Relaxed crystal structures

Bi3AsTe6 (Pm), relaxed in r2SCAN+rVV10:
{"group": "Pm", "cell": {"a": 7.485, "b": 4.307, "c": 10.661, "beta": 103.38}, "sites": [["As", "1a", 0.4, 0, 0.198], ["Bi", "1b", 0.8784, 0.5, 0.1763], ["Bi", "1a", 0.5946, 0, 0.8119], ["Bi", "1b", 0.0853, 0.5, 0.7846], ["Te", "1a", -0.0053, 0, -0.008], ["Te", "1b", 0.4771, 0.5, 0.0046], ["Te", "1a", 0.748, 0, 0.345], ["Te", "1b", 0.2892, 0.5, 0.3357], ["Te", "1a", 0.2026, 0, 0.621], ["Te", "1b", 0.694, 0.5, 0.6351]]}
